Relaxed surfaces of Al6MgSiAs8 (P-421m)

Miller indices refer to the conventional cell with roughly a = 5.7 Å, c = 22.4 Å. A slab's termination, or an adsorbate's site, needn't be the most stable one. Unless it was free, the lattice is the bulk crystal's, which may come from another functional.

A (104) slab (36 Al, 48 As, 6 Mg and 6 Si atoms), relaxed in r2SCAN:
96
Lattice="5.7216 0 0 0 32.076 0 0 0 24.5269" pbc="T T F"
As 1.161 30.143 6.807
As 1.695 26.232 6.898
As 1.501 5.876 7.043
As 1.455 1.836 7.078
As 1.488 9.896 7.059
As 1.514 13.902 7.098
As 1.438 17.913 7.143
As 1.626 21.891 7.132
Mg 0.338 24.104 7.539
Al 0.335 7.889 7.732
Al 0.307 27.975 7.675
Si 0.275 32.001 7.731
Al 0.32 3.898 7.756
Al 0.337 11.911 7.765
Al 0.326 15.897 7.785
Al 0.326 19.974 7.78
Mg 2.723 29.938 8.963
Al 2.679 25.954 9.111
Al 2.791 1.893 9.193
Al 2.751 5.905 9.166
Al 2.764 9.897 9.162
Al 2.756 13.931 9.224
Al 2.766 17.947 9.204
As 4.126 20 9.24
Si 2.765 21.966 9.163
As 4.257 32.008 9.249
As 4.179 3.909 9.282
As 4.195 7.892 9.282
As 4.182 11.904 9.3
As 4.201 15.93 9.329
As 4.104 23.92 9.251
As 4.244 27.886 9.322
As 1.22 25.988 11.131
As 1.375 1.83 11.224
As 1.357 5.853 11.224
As 1.371 9.858 11.229
As 1.48 22.028 11.176
Al 5.598 23.91 11.237
As 1.308 29.858 11.179
Al 5.647 3.837 11.296
Al 5.641 7.862 11.302
Al 5.644 11.857 11.299
As 1.321 13.87 11.274
As 1.432 17.852 11.305
Si 5.613 27.937 11.262
Al 5.656 31.888 11.304
Al 5.635 15.916 11.36
Mg 5.642 19.967 11.358
Al 2.784 1.848 13.228
Al 2.781 5.843 13.225
Al 2.787 9.868 13.23
Al 2.796 13.893 13.223
Mg 2.781 25.814 13.168
As 4.293 27.929 13.222
Al 2.774 29.865 13.167
As 4.232 3.847 13.298
As 4.218 7.852 13.303
As 4.236 11.875 13.303
As 4.169 15.923 13.347
Si 2.752 17.844 13.265
Al 2.737 21.871 13.29
As 4.182 31.911 13.253
As 4.081 19.793 13.396
As 4.341 23.753 13.351
As 1.321 1.801 15.227
As 1.335 5.813 15.245
As 1.318 9.796 15.245
As 1.384 17.895 15.204
As 1.34 29.851 15.198
Al 5.652 11.812 15.333
As 1.396 13.773 15.278
As 1.243 21.861 15.276
As 1.265 25.781 15.287
Al 5.627 27.834 15.323
Al 5.617 31.851 15.303
Al 5.624 3.808 15.365
Al 5.612 7.8 15.361
Al 5.54 19.827 15.416
Si 5.626 23.815 15.364
Mg 5.584 15.843 15.563
Al 3.187 25.808 16.747
Al 3.186 29.884 16.742
Al 3.198 1.794 16.762
Al 3.196 5.816 16.794
Al 3.181 9.807 16.77
Si 3.136 13.78 16.796
Al 3.168 17.806 16.852
Mg 3.199 21.678 16.988
As 4.316 11.869 17.449
As 4.487 23.89 17.394
As 4.299 27.868 17.384
As 4.375 31.879 17.429
As 4.349 3.809 17.468
As 4.362 7.829 17.484
As 4.556 19.549 17.629
As 4.022 15.638 17.72

A (104) slab (36 Al, 48 As, 6 Mg and 6 Si atoms), relaxed in r2SCAN:
96
Lattice="5.7216 0 0 0 32.076 0 0 0 24.4546" pbc="T T F"
As 4.436 4.129 6.775
As 4.093 24.018 6.861
As 4.512 31.858 6.917
As 4.345 8.067 6.982
As 4.295 27.838 7.03
As 4.359 12.038 7.106
As 4.395 19.987 7.114
As 4.332 16.012 7.177
Mg 3.16 1.991 7.277
Al 3.218 6.008 7.569
Al 3.195 29.988 7.624
Al 3.184 10.022 7.747
Si 3.184 25.928 7.712
Al 3.174 13.99 7.843
Al 3.158 21.935 7.793
Al 3.187 18 7.893
Al 5.554 3.955 8.913
As 1.26 1.898 9.018
As 1.246 30.061 9.026
Si 5.618 32.044 8.969
As 1.341 5.927 9.134
Al 5.621 7.944 9.079
Mg 5.59 24.008 9.064
Al 5.689 27.994 9.092
Al 5.601 11.967 9.233
As 1.453 26.043 9.219
As 1.314 9.964 9.283
Al 5.605 15.942 9.284
Al 5.6 19.951 9.275
As 1.328 13.964 9.404
As 1.299 17.951 9.442
As 1.362 21.929 9.416
Al 2.749 1.913 11.016
As 4.186 3.918 11.012
As 4.282 32.019 10.951
Mg 2.793 29.929 11.116
Al 2.758 5.93 11.156
As 4.221 7.923 11.15
As 4.128 23.855 11.242
As 4.338 27.84 11.163
Al 2.766 9.919 11.296
As 4.201 11.939 11.292
As 4.128 19.978 11.281
Si 2.777 21.912 11.333
Al 2.803 25.926 11.3
Al 2.76 13.945 11.444
As 4.254 15.952 11.369
Al 2.761 17.903 11.453
Al 5.621 3.842 13.011
Al 5.622 31.961 13.001
As 1.394 1.835 13.086
Si 5.638 27.951 13.122
As 1.34 5.849 13.163
Al 5.627 7.868 13.158
Al 5.664 23.938 13.155
As 1.267 26.008 13.212
As 1.267 29.885 13.174
As 1.36 9.864 13.304
Al 5.619 11.858 13.299
Mg 5.654 19.934 13.339
As 1.477 22.024 13.292
As 1.325 13.869 13.443
Al 5.61 15.875 13.438
As 1.421 17.845 13.503
As 4.223 27.934 15.038
As 4.16 31.912 15.013
As 4.189 3.824 15.051
Al 2.744 1.846 15.171
Al 2.74 5.821 15.222
As 4.175 7.823 15.171
As 4.313 23.82 15.235
Al 2.739 29.912 15.18
As 4.202 11.86 15.321
Al 2.761 9.843 15.376
As 4.121 15.89 15.436
As 4.106 19.803 15.429
Al 2.828 21.869 15.363
Mg 2.729 25.855 15.391
Al 2.693 13.832 15.541
Si 2.757 17.819 15.485
Al 0.313 3.797 16.611
Al 0.326 31.863 16.561
Al 0.323 7.766 16.708
Si 0.324 23.936 16.743
Al 0.297 27.929 16.662
Al 0.334 19.875 16.831
Al 0.357 11.78 16.886
Mg 0.299 15.797 17.177
As 1.471 1.775 17.277
As 1.498 5.75 17.348
As 1.534 29.876 17.34
As 1.434 22.025 17.424
As 1.484 9.721 17.472
As 1.651 18.006 17.537
As 1.232 25.845 17.593
As 1.575 13.659 17.679

A (110) slab (36 Al, 48 As, 6 Mg and 6 Si atoms), relaxed in r2SCAN with the first 32 atoms held:
96
Lattice="8.0916 0 0 0 22.4739 0 0 0 24.5947" pbc="T T F"
As 2.023 1.386 11.206
As 6.069 7.01 11.324
As 6.069 12.646 11.346
As 6.069 18.275 11.274
Al 0 0 11.366
Al 4.046 0 11.366
Al 0 5.602 11.366
Al 4.046 5.602 11.366
As 2.023 7.01 11.408
Al 0 11.237 11.366
Al 4.046 11.237 11.366
As 2.023 12.646 11.386
Al 0 16.872 11.366
Al 4.046 16.872 11.366
As 6.069 1.386 11.526
As 2.023 18.275 11.458
Mg 2.023 2.738 13.389
Si 6.069 2.831 13.389
As 4.138 4.199 13.389
As 7.999 4.199 13.389
Al 6.069 8.382 13.389
Al 2.023 8.456 13.389
As 4.066 9.828 13.389
As 8.072 9.828 13.389
Al 6.069 14.018 13.389
Al 2.023 14.092 13.389
As 4.088 15.463 13.389
As 8.049 15.463 13.389
Si 2.023 19.643 13.389
Mg 6.069 19.736 13.389
As 0.16 21.088 13.389
As 3.886 21.088 13.389
As 6.069 1.44 6.793
As 2.023 18.257 6.869
As 2.023 7.223 7.104
As 2.023 12.786 7.134
As 6.069 7.074 7.198
As 6.069 12.797 7.161
As 2.023 1.557 7.289
As 6.069 18.491 7.26
Al 4.17 0.368 7.734
Al 7.968 0.368 7.734
Al 0.058 17.237 7.749
Al 3.988 17.237 7.749
Al 0.067 6 7.808
Al 3.979 6 7.808
Al 0.005 11.64 7.808
Al 4.041 11.64 7.808
Mg 6.069 2.639 9.166
Mg 2.023 19.572 9.156
Si 2.023 2.798 9.3
Al 2.023 8.368 9.295
Al 6.069 8.388 9.272
Al 2.023 13.994 9.281
Al 6.069 14.039 9.29
Si 6.069 19.656 9.316
As 0.075 4.145 9.358
As 3.97 4.145 9.358
As 0.005 9.789 9.365
As 4.041 9.789 9.365
As 0.021 15.43 9.364
As 4.025 15.43 9.364
As 4.15 21.04 9.361
As 7.987 21.04 9.361
As 6.069 1.37 15.239
As 2.023 6.956 15.323
As 2.023 18.26 15.315
As 6.069 6.972 15.448
As 2.023 12.607 15.366
As 6.069 12.606 15.412
Al 4.05 5.552 15.473
Al 8.087 5.552 15.473
Al 0 11.194 15.472
Al 4.046 11.194 15.472
Al 0.018 16.845 15.464
Al 4.028 16.845 15.464
Al 4.058 22.447 15.462
Al 8.08 22.447 15.462
As 6.069 18.258 15.561
As 2.023 1.373 15.673
Al 2.023 8.776 16.924
Al 2.023 14.431 16.946
Al 6.069 14.492 16.932
Si 6.069 20.118 16.937
Si 2.023 3.274 16.985
Al 6.069 8.847 16.964
Mg 2.023 20.062 17.108
Mg 6.069 3.05 17.152
As 0.144 4.379 17.633
As 3.902 4.379 17.633
As 0.023 9.965 17.605
As 4.023 9.965 17.605
As 0.022 15.614 17.6
As 4.023 15.614 17.6
As 4.236 21.277 17.616
As 7.902 21.277 17.616

A (103) slab (36 Al, 48 As, 6 Mg and 6 Si atoms), relaxed in r2SCAN:
96
Lattice="5.7216 0 0 0 28.2792 0 0 0 27.9815" pbc="T T F"
As 1.581 2.497 7.323
As 1.299 26.954 7.488
As 3.596 17.159 7.931
Al 0.807 4.804 8.016
As 4.215 12.778 7.956
As 1.816 22.984 8.06
Si 0.414 0.675 8.167
As 4.139 8.636 8.34
Al 3.02 14.821 8.535
Al 0.455 24.895 8.576
Al 3.072 10.762 8.777
Al 2.646 6.669 8.861
Mg 0.566 20.924 8.96
As 4.311 4.817 9.108
As 1.772 18.469 9.189
Al 2.958 2.787 9.379
Al 5.508 16.934 9.634
As 4.373 0.808 9.66
Mg 2.837 27.016 9.654
As 1.129 14.883 10.018
Al 5.508 12.849 10.055
As 4.354 24.969 10.204
As 1.216 10.873 10.344
Al 2.836 22.996 10.279
Al 5.455 8.846 10.448
As 4.271 20.923 10.755
As 1.287 6.966 10.909
Al 5.637 4.954 11.193
Si 2.931 18.997 11.227
As 1.446 2.982 11.39
Al 0.009 0.999 11.713
As 4.238 17.13 11.706
As 1.381 27.228 11.848
Al 2.752 15.147 11.928
As 4.186 13.15 12.116
Si 5.713 25.324 12.118
As 1.324 23.349 12.259
Al 2.697 11.17 12.351
As 4.173 9.202 12.556
Al 5.714 21.34 12.748
Al 2.748 7.225 12.855
As 4.181 5.225 13.143
As 1.578 19.497 13.098
Al 2.76 3.253 13.436
As 4.176 1.251 13.612
Mg 0.052 17.498 13.711
Al 2.78 27.513 13.856
As 1.447 15.366 13.973
As 4.308 25.564 14.008
Al 5.641 13.417 14.126
Mg 2.913 23.432 14.27
As 1.315 11.4 14.369
Al 5.621 9.398 14.546
As 1.321 7.426 14.839
As 4.439 21.433 14.883
Al 5.609 5.426 15.127
Al 2.853 19.59 15.234
As 1.313 3.449 15.425
Al 5.558 1.481 15.631
As 4.185 17.581 15.723
Si 2.852 15.606 15.863
As 1.325 27.78 15.865
As 4.242 13.702 16.133
Al 5.612 25.783 16.053
Al 2.87 11.652 16.268
As 1.377 23.8 16.275
As 4.306 9.669 16.592
Al 2.776 7.697 16.788
Si 0.071 21.933 16.755
As 4.148 5.685 17.073
As 1.41 20.007 17.227
Al 2.594 3.805 17.534
As 4.077 1.778 17.637
Al 5.697 17.934 17.702
As 1.493 15.961 17.778
Al 2.647 28.081 17.926
As 3.99 26.047 17.964
As 1.513 11.843 18.321
Mg 5.698 13.914 18.328
Al 2.647 23.996 18.348
Al 0.097 9.864 18.603
As 4.633 22.461 18.792
As 1.45 7.834 18.874
Mg 3.427 20.006 19.022
Al 5.506 5.982 19.12
Al 0.211 1.889 19.204
Al 3.316 16.035 19.406
Al 0.159 26.11 19.446
As 1.278 4.015 19.642
Si 3.275 11.976 19.815
As 4.677 17.946 19.921
Al 3.668 7.847 19.966
As 1.354 28.153 20.025
As 0.735 23.771 20.051
As 4.16 13.976 20.494
As 4.442 10.154 20.659

A (111) slab (36 Al, 48 As, 6 Mg and 6 Si atoms), relaxed in r2SCAN with the first 36 atoms held:
96
Lattice="8.0916 0 0 4.0458 22.8352 0 0 0 26.0217" pbc="T T F"
As 4.088 14.86 10.898
As 8.049 14.86 10.898
Al 4.046 4.796 11.142
Al 8.092 4.796 11.142
As 2.023 6.19 11.35
As 6.069 6.175 11.433
Si 10.115 18.974 11.639
Mg 6.069 19.065 11.655
As 3.886 20.396 11.895
As 8.252 20.396 11.895
Al 4.046 10.342 12.14
Al 8.092 10.342 12.14
As 6.069 11.726 12.41
As 10.115 11.733 12.37
Mg 6.069 1.619 12.625
Si 2.023 1.711 12.642
As 3.954 3.057 12.884
As 8.184 3.057 12.884
Al 4.046 15.888 13.139
Al 8.092 15.888 13.139
As 10.115 17.285 13.296
As 6.069 17.253 13.478
Al 2.023 7.174 13.625
Al 6.069 7.247 13.638
As 4.026 8.597 13.881
As 8.112 8.597 13.881
Al 4.046 21.402 14.131
Al 8.092 21.402 14.131
As 6.069 22.794 14.219
As 10.115 22.738 14.534
Al 10.115 12.721 14.624
Al 6.069 12.794 14.637
As 4.003 14.144 14.88
As 8.134 14.144 14.88
Al 4.046 4.08 15.124
Al 8.092 4.08 15.124
As 6.069 7.172 7.242
As 2.023 7.049 7.282
Al 4.093 5.858 7.736
Al 8.044 5.858 7.736
As 4.235 21.487 7.739
As 7.903 21.487 7.739
Mg 10.115 20.322 8.105
Si 6.069 2.328 8.236
As 6.069 12.621 8.24
Si 6.069 20.278 8.157
As 10.115 12.63 8.268
Al 4.05 11.353 8.706
Al 8.087 11.353 8.706
Mg 2.023 2.48 8.843
As 4.194 3.749 8.878
As 7.943 3.749 8.878
As 6.069 18.035 8.999
As 10.115 18.091 9.378
Al 2.023 7.905 9.577
Al 6.069 7.881 9.597
Al 4.068 16.848 9.625
Al 8.07 16.848 9.625
As 4.049 9.275 9.917
As 8.088 9.275 9.917
Al 3.994 22.171 10.148
Al 8.143 22.171 10.148
As 6.069 0.779 10.157
As 2.023 0.595 10.562
Al 6.069 13.387 10.569
Al 10.115 13.456 10.577
As 6.069 5.479 15.283
As 2.023 5.454 15.403
Si 6.069 18.212 15.705
Mg 10.115 18.351 15.689
As 4.2 19.66 15.861
As 7.938 19.66 15.861
Al 4.042 9.595 16.169
Al 8.095 9.595 16.169
As 6.069 10.991 16.31
As 2.023 10.997 16.361
Si 6.069 1.022 16.615
Mg 2.023 1.052 16.8
As 4.304 2.57 17.046
As 7.833 2.57 17.046
As 10.115 16.211 17.016
Al 2.023 7.027 17.232
Al 6.069 6.979 17.186
Al 4.173 15.151 17.222
Al 7.965 15.151 17.222
As 6.069 16.729 17.529
Al 4.179 21.233 17.729
Al 7.959 21.233 17.729
As 4.065 8.018 18.06
As 8.073 8.018 18.06
Al 6.069 12.488 18.221
Al 10.115 12.63 18.176
As 10.115 22.257 18.377
As 6.069 22.168 18.815
As 4.083 13.524 19.074
As 8.055 13.524 19.074

A (110) slab (72 Al, 96 As, 12 Mg and 12 Si atoms), relaxed in r2SCAN:
192
Lattice="8.0916 0 0 0 44.9478 0 0 0 26.7779" pbc="T T F"
As 6.069 1.403 6.756
As 2.023 18.2 6.914
As 2.023 7.179 7.102
As 2.023 12.689 7.146
As 6.069 7.022 7.218
As 6.069 12.717 7.182
As 2.023 1.563 7.305
As 6.069 18.37 7.297
Al 4.163 0.384 7.743
Al 7.974 0.384 7.743
Al 0.072 5.967 7.834
Al 3.973 5.967 7.834
Al 0.001 11.567 7.847
Al 4.045 11.567 7.847
Al 0.063 17.175 7.801
Al 3.983 17.175 7.801
Mg 2.023 19.79 9.004
Mg 6.069 2.656 9.096
As 4.405 21.21 9.128
As 7.733 21.21 9.128
As 0.14 26.742 9.117
As 3.906 26.742 9.117
As 0.025 32.355 9.144
As 4.021 32.355 9.144
As 0.028 38.032 9.152
As 4.018 38.032 9.152
Si 2.023 2.78 9.336
Al 2.023 8.32 9.298
Al 6.069 8.324 9.302
Al 2.023 13.925 9.277
Al 6.069 13.976 9.303
Si 6.069 42.083 9.332
As 4.177 43.499 9.334
As 7.961 43.499 9.334
As 0.079 4.115 9.394
As 3.967 4.115 9.394
As 0.001 9.722 9.42
As 4.045 9.722 9.42
As 0.027 15.35 9.405
As 4.019 15.35 9.405
Si 6.069 19.528 9.371
Mg 6.069 25.418 9.64
Mg 2.023 42.202 9.604
Si 2.023 25.638 9.767
Al 6.069 31.243 9.794
Al 2.023 36.846 9.826
Al 6.069 36.916 9.831
Al 2.023 31.172 9.855
As 2.023 23.686 10.996
As 2.023 1.356 11.234
As 6.069 40.688 11.243
As 6.069 6.931 11.349
As 6.069 18.155 11.31
As 2.023 18.308 11.308
Al 4.095 22.322 11.268
Al 8.043 22.322 11.268
Al 4.051 27.941 11.256
Al 8.087 27.941 11.256
As 6.069 29.362 11.306
Al 4.049 33.612 11.258
Al 8.089 33.612 11.258
Al 4.057 39.234 11.302
Al 8.08 39.234 11.302
As 6.069 1.348 11.41
Al 4.05 5.514 11.449
Al 8.087 5.514 11.449
As 2.023 6.929 11.382
Al 4.049 11.15 11.445
Al 8.088 11.15 11.445
As 2.023 12.563 11.369
As 6.069 12.56 11.351
Al 0.029 16.809 11.4
Al 4.017 16.809 11.4
As 2.023 35.017 11.403
As 6.069 35.036 11.364
Al 0.013 44.904 11.414
Al 4.033 44.904 11.414
As 2.023 29.343 11.457
As 2.023 40.615 11.549
As 6.069 23.759 11.584
Si 6.069 2.738 13.345
Si 2.023 19.57 13.314
Mg 2.023 25.066 13.254
As 4.13 26.568 13.333
As 8.007 26.568 13.333
As 4.063 32.221 13.322
As 8.075 32.221 13.322
As 4.13 4.094 13.445
As 8.007 4.094 13.445
Al 6.069 8.294 13.405
Al 2.023 8.359 13.364
Al 2.023 13.998 13.363
Al 6.069 13.954 13.353
As 4.075 15.394 13.413
As 8.063 15.394 13.413
Mg 6.069 19.663 13.376
As 0.161 21.021 13.367
As 3.885 21.021 13.367
Si 6.069 25.212 13.433
Al 2.023 30.833 13.414
Al 6.069 30.768 13.372
Al 6.069 36.428 13.425
Al 2.023 36.472 13.415
As 4.075 37.868 13.365
As 8.063 37.868 13.365
Mg 6.069 42.137 13.402
As 0.161 43.495 13.411
As 3.885 43.495 13.411
Mg 2.023 2.592 13.524
As 4.063 9.747 13.456
As 8.075 9.747 13.456
Si 2.023 42.044 13.464
As 6.069 1.285 15.194
As 2.023 18.142 15.229
As 2.023 6.869 15.321
Al 4.05 27.988 15.329
Al 8.087 27.988 15.329
Al 4.049 33.624 15.332
Al 8.088 33.624 15.332
As 2.023 12.544 15.375
As 6.069 12.562 15.414
Al 0.013 22.43 15.364
Al 4.033 22.43 15.364
As 6.069 23.822 15.368
As 2.023 29.403 15.396
As 6.069 29.404 15.429
As 2.023 35.037 15.409
As 6.069 35.034 15.427
Al 0.029 39.283 15.378
Al 4.017 39.283 15.378
Al 4.051 5.467 15.522
Al 8.087 5.467 15.522
As 6.069 6.888 15.472
Al 4.049 11.138 15.519
Al 8.089 11.138 15.519
Al 4.057 16.76 15.476
Al 8.08 16.76 15.476
As 6.069 18.214 15.535
As 2.023 23.83 15.544
As 6.069 40.629 15.468
As 2.023 40.782 15.47
Al 4.095 44.796 15.51
Al 8.043 44.796 15.51
As 2.023 1.212 15.782
Al 2.023 8.698 16.923
Al 6.069 14.442 16.947
Si 2.023 3.164 17.011
Al 6.069 8.769 16.984
Al 2.023 14.372 16.952
Mg 6.069 2.944 17.138
Mg 2.023 19.728 17.174
Si 6.069 19.609 17.446
As 4.177 21.025 17.444
As 7.961 21.025 17.444
Si 2.023 25.253 17.442
As 0.079 26.589 17.383
As 3.967 26.589 17.383
As 0.001 32.196 17.357
As 4.045 32.196 17.357
As 0.027 37.824 17.373
As 4.019 37.824 17.373
Si 6.069 42.002 17.407
Al 2.023 30.794 17.48
Al 6.069 30.798 17.476
Al 2.023 36.399 17.501
Al 6.069 36.45 17.475
As 0.025 9.881 17.634
As 4.021 9.881 17.634
As 0.028 15.558 17.626
As 4.018 15.558 17.626
As 4.405 43.684 17.65
As 7.733 43.684 17.65
As 0.14 4.268 17.661
As 3.906 4.268 17.661
Mg 6.069 25.13 17.682
Mg 2.023 42.264 17.773
Al 0.072 28.441 18.944
Al 3.973 28.441 18.944
Al 0.001 34.041 18.931
Al 4.045 34.041 18.931
Al 4.163 22.858 19.035
Al 7.974 22.858 19.035
Al 0.063 39.649 18.977
Al 3.983 39.649 18.977
As 2.023 24.037 19.473
As 6.069 40.844 19.481
As 6.069 29.496 19.56
As 2.023 35.163 19.632
As 6.069 35.191 19.595
As 2.023 29.653 19.676
As 2.023 40.673 19.864
As 6.069 23.877 20.022

A (110) slab (72 Al, 96 As, 12 Mg and 12 Si atoms), relaxed in r2SCAN:
192
Lattice="8.0916 0 0 0 44.9478 0 0 0 26.7779" pbc="T T F"
As 6.069 1.4 6.754
As 2.023 18.209 6.889
As 2.023 7.174 7.076
As 2.023 12.7 7.121
As 6.069 7.021 7.187
As 6.069 12.726 7.159
As 2.023 1.529 7.281
As 6.069 18.419 7.279
Al 4.169 0.376 7.73
Al 7.969 0.376 7.73
Al 0.072 5.966 7.809
Al 3.974 5.966 7.809
Al 0.002 11.58 7.825
Al 4.044 11.58 7.825
Al 0.056 17.222 7.781
Al 3.989 17.222 7.781
Mg 2.023 19.801 8.998
Mg 6.069 2.651 9.1
As 4.283 21.175 9.127
As 7.855 21.175 9.127
As 0.135 26.746 9.128
As 3.911 26.746 9.128
Al 2.023 13.954 9.246
As 0.027 32.344 9.163
As 4.019 32.344 9.163
As 0.028 38.024 9.17
As 4.018 38.024 9.17
Si 2.023 2.775 9.309
Al 2.023 8.321 9.273
Al 6.069 8.328 9.274
Al 6.069 14 9.276
Si 6.069 19.662 9.32
As 4.147 43.485 9.329
As 7.99 43.485 9.329
As 0.078 4.11 9.367
As 3.968 4.11 9.367
As 0.002 9.726 9.393
As 4.044 9.726 9.393
As 0.024 15.374 9.377
As 4.021 15.374 9.377
Mg 6.069 25.393 9.636
Mg 2.023 42.118 9.597
Si 6.069 42.19 9.553
Si 2.023 25.645 9.78
Al 6.069 31.232 9.818
Al 2.023 36.83 9.847
Al 2.023 31.156 9.876
Al 6.069 36.897 9.852
As 2.023 23.712 11.03
As 2.023 1.355 11.21
As 6.069 18.195 11.246
Al 4.079 22.323 11.227
Al 8.059 22.323 11.227
As 6.069 6.928 11.319
As 2.023 12.572 11.335
As 6.069 12.563 11.32
As 2.023 18.295 11.302
Al 4.053 27.929 11.271
Al 8.085 27.929 11.271
As 6.069 29.356 11.336
Al 0 33.598 11.279
Al 4.046 33.598 11.279
Al 0.012 39.203 11.331
Al 4.034 39.203 11.331
As 6.069 40.658 11.289
As 6.069 1.331 11.397
Al 4.052 5.508 11.43
Al 8.085 5.508 11.43
As 2.023 6.922 11.355
Al 4.048 11.154 11.419
Al 8.089 11.154 11.419
Al 0.012 16.832 11.374
Al 4.033 16.832 11.374
As 2.023 35.012 11.431
As 6.069 35.022 11.385
Al 0.022 44.901 11.439
Al 4.024 44.901 11.439
As 2.023 29.332 11.483
As 6.069 23.737 11.585
As 2.023 40.604 11.576
Si 6.069 2.718 13.347
Al 2.023 8.352 13.34
Al 6.069 13.941 13.331
Al 2.023 13.999 13.332
Si 2.023 19.571 13.289
Mg 6.069 19.677 13.314
Mg 2.023 25.071 13.272
As 4.062 32.218 13.35
As 8.076 32.218 13.35
As 4.135 4.085 13.422
As 8.002 4.085 13.422
Al 6.069 8.291 13.379
As 4.062 9.744 13.428
As 8.076 9.744 13.428
As 4.082 15.39 13.381
As 8.055 15.39 13.381
As 0.164 21.024 13.353
As 3.881 21.024 13.353
Si 6.069 25.192 13.431
As 4.135 26.559 13.355
As 8.002 26.559 13.355
Al 2.023 30.826 13.438
Al 6.069 30.765 13.399
Al 6.069 36.415 13.447
Al 2.023 36.473 13.445
As 4.082 37.864 13.397
As 8.055 37.864 13.397
As 0.164 43.498 13.425
As 3.881 43.498 13.425
Mg 2.023 2.597 13.506
Si 2.023 42.045 13.489
Mg 6.069 42.15 13.464
As 6.069 1.263 15.193
As 2.023 18.13 15.202
As 2.023 6.858 15.295
As 2.023 12.538 15.347
Al 0.022 22.427 15.339
Al 4.024 22.427 15.339
Al 4.052 27.982 15.348
Al 8.085 27.982 15.348
As 6.069 6.882 15.442
As 6.069 12.548 15.393
Al 0.012 16.73 15.446
Al 4.034 16.73 15.446
As 6.069 23.805 15.38
As 2.023 29.396 15.423
Al 4.048 33.628 15.358
Al 8.089 33.628 15.358
As 2.023 35.045 15.443
Al 0.012 39.306 15.404
Al 4.033 39.306 15.404
Al 4.053 5.455 15.507
Al 8.085 5.455 15.507
Al 0 11.124 15.499
Al 4.046 11.124 15.499
As 6.069 18.184 15.489
As 6.069 29.402 15.459
As 6.069 35.037 15.458
As 6.069 40.669 15.532
As 2.023 40.769 15.475
As 2.023 23.829 15.568
Al 4.079 44.797 15.551
Al 8.059 44.797 15.551
As 2.023 1.238 15.748
Al 2.023 8.682 16.901
Al 2.023 14.356 16.93
Al 6.069 14.423 16.926
Si 2.023 3.171 16.998
Al 6.069 8.758 16.96
Mg 6.069 2.919 17.141
Mg 2.023 19.644 17.18
Si 6.069 19.716 17.225
As 4.147 21.011 17.449
As 7.99 21.011 17.449
As 0.078 26.584 17.411
As 3.968 26.584 17.411
As 0.002 32.199 17.385
As 4.044 32.199 17.385
As 0.024 37.848 17.4
As 4.021 37.848 17.4
Si 2.023 25.249 17.469
Al 2.023 30.795 17.504
Al 6.069 30.802 17.504
Al 2.023 36.428 17.532
Al 6.069 36.474 17.502
Si 6.069 42.135 17.458
As 0.027 9.871 17.615
As 4.019 9.871 17.615
As 0.028 15.55 17.608
As 4.018 15.55 17.608
As 0.135 4.272 17.65
As 3.911 4.272 17.65
Mg 6.069 25.125 17.678
As 4.283 43.649 17.65
As 7.855 43.649 17.65
Mg 2.023 42.275 17.78
Al 4.169 22.85 19.048
Al 7.969 22.85 19.048
Al 0.072 28.44 18.969
Al 3.974 28.44 18.969
Al 0.002 34.054 18.952
Al 4.044 34.054 18.952
Al 0.056 39.696 18.997
Al 3.989 39.696 18.997
As 2.023 24.003 19.497
As 6.069 40.893 19.499
As 6.069 29.495 19.591
As 6.069 35.2 19.619
As 2.023 29.648 19.702
As 2.023 35.174 19.656
As 2.023 40.683 19.889
As 6.069 23.874 20.024
